Relaxed structures: I4/mmm SnF4(001) on F-43m SiC(110)

5 cells of SnF4(001) on 6 of SiC(110), with [2-10] along [001]; the film is strained by +1.5% and −4.3% in the plane and +0.5% along its normal. The learned potential PET-MAD placed the film on the substrate, for up to three pairs of terminations. DFT then relaxed up to 6 Å on each side of the interface, with the rest of the substrate held and the rest of the film rigid, and the same atoms of each slab alone.

The interface (72 C, 100 F, 72 Si and 25 Sn atoms), relaxed in r2SCAN+rVV10:
269
Lattice="0 8.7007 0 -9.2285 0 0 0 0 51.2" pbc="T T F"
C -6.155 1.129 6.766
C -3.079 1.129 6.766
C -0.002 1.129 6.766
C -6.155 5.479 6.766
C -3.079 5.479 6.766
C -0.002 5.479 6.766
Si -7.694 1.952 7.004
Si -4.618 1.952 7.004
Si -1.542 1.952 7.004
Si -7.694 6.303 7.004
Si -4.618 6.303 7.004
Si -1.542 6.303 7.004
Si -6.154 0.003 8.235
Si -3.077 0.003 8.235
Si -0.001 0.003 8.235
Si -6.154 4.353 8.235
Si -3.077 4.353 8.235
Si -0.001 4.353 8.235
C -7.692 3.291 8.273
C -4.616 3.291 8.273
C -1.54 3.291 8.273
C -7.692 7.641 8.273
C -4.616 7.641 8.273
C -1.54 7.641 8.273
C -6.154 1.085 9.817
C -3.078 1.085 9.817
C -0.002 1.085 9.817
Si -7.692 2.173 9.844
Si -4.616 2.173 9.844
Si -1.539 2.173 9.844
C -6.154 5.435 9.817
C -3.078 5.435 9.817
C -0.002 5.435 9.817
Si -7.692 6.523 9.844
Si -4.616 6.523 9.844
Si -1.539 6.523 9.844
Si -6.153 0.003 11.358
Si -3.077 0.003 11.358
Si -0.001 0.003 11.358
C -7.692 3.267 11.362
C -4.616 3.267 11.362
C -1.54 3.267 11.362
Si -6.153 4.353 11.358
Si -3.077 4.353 11.358
Si -0.001 4.353 11.358
C -7.692 7.617 11.362
C -4.616 7.617 11.362
C -1.54 7.617 11.362
C -6.152 1.088 12.897
C -3.076 1.088 12.897
C 0 1.088 12.897
Si -7.69 2.175 12.897
Si -4.614 2.175 12.897
Si -1.538 2.175 12.897
C -6.152 5.438 12.897
C -3.076 5.438 12.897
C 0 5.438 12.897
Si -7.69 6.526 12.897
Si -4.614 6.526 12.897
Si -1.538 6.526 12.897
Si -6.152 0 14.435
Si -3.076 0 14.435
Si 0 0 14.435
C -7.69 3.263 14.435
C -4.614 3.263 14.435
C -1.538 3.263 14.435
Si -6.152 4.35 14.435
Si -3.076 4.35 14.435
Si 0 4.35 14.435
C -7.69 7.613 14.435
C -4.614 7.613 14.435
C -1.538 7.613 14.435
C -6.152 1.088 15.973
C -3.076 1.088 15.973
C 0 1.088 15.973
Si -7.69 2.175 15.973
Si -4.614 2.175 15.973
Si -1.538 2.175 15.973
C -6.152 5.438 15.973
C -3.076 5.438 15.973
C 0 5.438 15.973
Si -7.69 6.526 15.973
Si -4.614 6.526 15.973
Si -1.538 6.526 15.973
Si -6.152 0 17.511
Si -3.076 0 17.511
Si 0 0 17.511
C -7.69 3.263 17.511
C -4.614 3.263 17.511
C -1.538 3.263 17.511
Si -6.152 4.35 17.511
Si -3.076 4.35 17.511
Si 0 4.35 17.511
C -7.69 7.613 17.511
C -4.614 7.613 17.511
C -1.538 7.613 17.511
C -3.078 1.093 19.03
Si -4.619 2.18 19.05
Si -1.535 2.176 19.041
C -9.226 5.442 19.043
Si -7.693 6.528 19.047
C -6.153 1.086 19.057
C -0.001 1.083 19.063
Si -7.691 2.176 19.057
C -6.159 5.44 19.051
C -3.078 5.442 19.052
Si -4.619 6.524 19.062
Si -1.537 6.525 19.061
Si -3.084 0.005 20.552
C -7.692 3.255 20.595
C -4.627 3.274 20.576
C -1.526 3.278 20.557
Si -9.223 4.366 20.588
Si -6.155 4.363 20.601
Si -3.079 4.353 20.593
C -7.694 7.607 20.58
C -4.617 7.607 20.618
C -1.55 7.608 20.612
Si -6.159 8.694 20.599
Si -0.007 8.683 20.603
C -3.088 1.176 22.01
C -6.151 1.069 22.148
Si -4.659 2.207 22.146
Si -1.524 2.195 22.105
C -0.009 5.466 22.128
C -0.024 1.059 22.168
Si -7.71 2.145 22.163
C -3.081 5.419 22.172
C -6.145 5.456 22.163
Si -7.68 6.53 22.163
Si -4.596 6.518 22.196
Si -1.558 6.517 22.188
Si -3.041 0.119 23.445
C -7.743 3.331 23.542
C -1.558 3.331 23.525
Si -6.192 4.236 23.605
Si -3.146 4.16 23.603
Si -0.038 4.302 23.622
C -7.651 7.686 23.581
Si -6.109 8.621 23.644
C -4.686 3.257 23.651
C -4.495 7.703 23.701
C -1.613 7.69 23.698
Si -9.208 8.585 23.657
F -2.962 1.027 24.794
F -6.404 5.254 24.948
F -0.115 5.329 24.871
F -6.017 0.937 24.977
F -3.188 5.055 25.018
F -9.01 0.776 25.079
Sn -3.098 7.157 25.5
F -1.287 8.102 26.66
F -4.125 8.642 26.745
F -3.344 2.679 26.764
F -5.896 3.559 26.806
F -5.202 6.404 26.764
F -7.902 7.146 26.793
Sn -5.035 1.716 26.883
F -8.394 4.376 26.954
F -7.003 0.987 27.128
Sn -6.784 5.404 27.099
Sn -8.858 0.242 27.209
F -0.451 1.997 27.163
F -2.768 6.243 27.177
Sn -1.506 4.003 27.388
F -5.031 1.727 28.791
F -2.298 0.703 29.021
F -7.808 2.588 29.024
F -4.087 4.414 29.008
F -6.812 5.292 28.999
F -0.482 6.014 28.993
F -5.964 7.821 29.016
F -8.774 8.595 29.069
F -1.421 3.416 29.265
F -6.905 0.839 30.904
Sn -2.288 0.84 30.908
F -0.443 1.71 30.908
Sn -7.825 2.58 30.908
F -3.214 2.579 30.904
F -5.98 3.45 30.908
F -8.751 4.319 30.904
Sn -4.133 4.321 30.908
F -2.288 5.19 30.908
F -5.059 6.059 30.904
Sn -0.442 6.061 30.908
F -7.825 6.931 30.908
Sn -5.979 7.801 30.908
F -1.368 7.8 30.904
F -4.134 8.671 30.908
F -2.289 0.839 32.811
F -5.058 1.712 32.825
F -7.826 2.579 32.811
F -1.366 3.452 32.825
F -4.135 4.319 32.811
F -6.903 5.192 32.825
F -0.443 6.059 32.811
F -3.212 6.932 32.825
F -5.98 7.8 32.811
F -8.749 8.672 32.825
F -6.903 0.84 34.73
Sn -5.056 1.71 34.73
F -0.445 1.709 34.727
F -3.211 2.58 34.73
F -5.982 3.449 34.727
Sn -1.365 3.45 34.73
F -8.748 4.32 34.73
Sn -6.902 5.191 34.73
F -2.291 5.189 34.727
F -5.057 6.061 34.73
F -7.828 6.93 34.727
Sn -3.211 6.931 34.73
F -1.365 7.801 34.73
Sn -8.748 8.671 34.73
F -4.136 8.67 34.727
F -2.289 0.841 36.647
F -5.057 1.709 36.633
F -7.826 2.582 36.647
F -1.366 3.449 36.633
F -4.135 4.322 36.647
F -6.903 5.189 36.633
F -0.443 6.062 36.647
F -3.212 6.93 36.633
F -5.981 7.802 36.647
F -8.749 8.67 36.633
F -6.905 0.839 38.549
F -3.214 2.579 38.549
F -8.751 4.319 38.549
F -5.059 6.059 38.549
F -1.368 7.8 38.549
Sn -2.288 0.84 38.552
F -0.443 1.71 38.552
Sn -7.825 2.58 38.552
F -5.98 3.45 38.552
Sn -4.133 4.321 38.552
F -2.288 5.19 38.552
Sn -0.442 6.061 38.552
F -7.825 6.931 38.552
Sn -5.979 7.801 38.552
F -4.134 8.671 38.552
F -2.291 0.841 40.446
F -7.828 2.581 40.446
F -4.136 4.321 40.446
F -0.445 6.062 40.446
F -5.982 7.802 40.446
F -5.064 1.708 40.576
F -1.373 3.448 40.576
F -6.91 5.188 40.576
F -3.218 6.929 40.576
F -8.755 8.669 40.576
F -6.912 0.833 42.494
Sn -5.065 1.698 42.47
F -0.434 1.707 42.474
F -3.221 2.573 42.494
F -5.971 3.447 42.474
Sn -1.373 3.438 42.47
F -8.758 4.313 42.494
Sn -6.91 5.178 42.47
F -2.28 5.188 42.474
F -5.066 6.053 42.494
F -7.817 6.928 42.474
Sn -3.219 6.918 42.47
F -1.375 7.793 42.494
Sn -8.756 8.658 42.47
F -4.125 8.668 42.474
F -5.075 1.692 44.35
F -1.383 3.433 44.35
F -6.921 5.173 44.35
F -3.229 6.913 44.35
F -8.766 8.653 44.35

The strained slab of I4/mmm SnF4(001) alone (100 F and 25 Sn atoms), relaxed in r2SCAN+rVV10:
125
Lattice="0 8.7007 0 -9.2285 0 0 0 0 33.6" pbc="T T F"
F -1.301 3.185 7.192
F -6.955 5.257 7.195
F -4.957 1.301 7.274
F -3.3 7.131 7.274
F -8.741 8.562 7.31
F -5.977 3.325 8.794
F -2.273 5.114 8.799
F -8.741 4.219 9.029
F -6.917 0.769 9.13
Sn -5.052 1.591 9.122
F -3.237 2.52 9.053
Sn -1.369 3.358 9.056
Sn -6.885 5.078 9.058
F -5.017 5.917 9.053
Sn -3.202 6.845 9.123
F -1.338 7.669 9.129
F -0.477 1.595 9.212
F -7.771 6.843 9.223
Sn -8.741 8.568 9.184
F -4.124 8.571 9.441
F -1.424 3.462 10.942
F -6.828 4.976 10.944
F -5.138 1.749 11.005
F -3.117 6.693 11.007
F -2.283 0.759 11.128
F -7.861 2.485 11.125
F -4.124 4.221 11.124
F -0.392 5.96 11.125
F -5.97 7.69 11.128
F -8.741 8.573 11.077
F -6.895 0.743 13.014
Sn -2.278 0.744 13.017
F -0.433 1.614 13.017
Sn -7.815 2.485 13.017
F -3.204 2.483 13.014
F -5.97 3.355 13.017
F -8.741 4.223 13.014
Sn -4.124 4.225 13.017
F -2.279 5.095 13.017
F -5.05 5.964 13.014
Sn -0.432 5.965 13.017
F -7.816 6.835 13.017
Sn -5.97 7.705 13.017
F -1.358 7.704 13.014
F -4.124 8.575 13.017
F -2.279 0.743 14.921
F -5.048 1.616 14.935
F -7.816 2.483 14.921
F -1.357 3.356 14.935
F -4.125 4.223 14.921
F -6.894 5.096 14.935
F -0.433 5.964 14.921
F -3.202 6.836 14.935
F -5.971 7.704 14.921
F -8.739 8.576 14.935
F -6.893 0.744 16.839
Sn -5.047 1.615 16.839
F -0.435 1.613 16.836
F -3.201 2.484 16.839
F -5.972 3.353 16.836
Sn -1.355 3.355 16.839
F -8.739 4.225 16.839
Sn -6.892 5.095 16.839
F -2.281 5.093 16.836
F -5.047 5.965 16.839
F -7.818 6.834 16.836
Sn -3.201 6.835 16.839
F -1.356 7.705 16.839
Sn -8.738 8.575 16.839
F -4.127 8.574 16.836
F -5.048 1.613 18.743
F -1.356 3.354 18.743
F -6.893 5.094 18.743
F -3.202 6.834 18.743
F -8.739 8.574 18.743
F -2.279 0.746 18.757
F -7.816 2.486 18.757
F -4.125 4.226 18.757
F -0.434 5.966 18.757
F -5.971 7.706 18.757
F -6.895 0.743 20.658
Sn -2.278 0.744 20.661
F -0.433 1.614 20.662
Sn -7.815 2.485 20.661
F -3.204 2.483 20.658
F -5.97 3.355 20.662
F -8.741 4.223 20.658
Sn -4.124 4.225 20.661
F -2.279 5.095 20.662
F -5.05 5.964 20.658
Sn -0.432 5.965 20.661
F -7.816 6.835 20.662
Sn -5.97 7.705 20.661
F -1.358 7.704 20.658
F -4.124 8.575 20.662
F -2.281 0.745 22.555
F -7.818 2.486 22.555
F -4.127 4.226 22.555
F -0.435 5.966 22.555
F -5.972 7.706 22.555
F -5.054 1.612 22.685
F -1.363 3.353 22.685
F -6.9 5.093 22.685
F -3.209 6.833 22.685
F -8.746 8.573 22.685
F -6.902 0.737 24.604
Sn -5.055 1.602 24.579
F -0.424 1.611 24.584
F -3.211 2.477 24.604
Sn -1.363 3.342 24.579
F -5.961 3.352 24.584
F -8.748 4.217 24.604
Sn -6.901 5.082 24.579
F -2.27 5.092 24.584
F -5.057 5.957 24.604
F -7.807 6.832 24.584
Sn -3.209 6.822 24.579
F -1.365 7.697 24.604
Sn -8.746 8.562 24.579
F -4.116 8.572 24.584
F -5.065 1.597 26.459
F -1.374 3.337 26.459
F -6.911 5.077 26.459
F -3.219 6.817 26.459
F -8.757 8.557 26.459
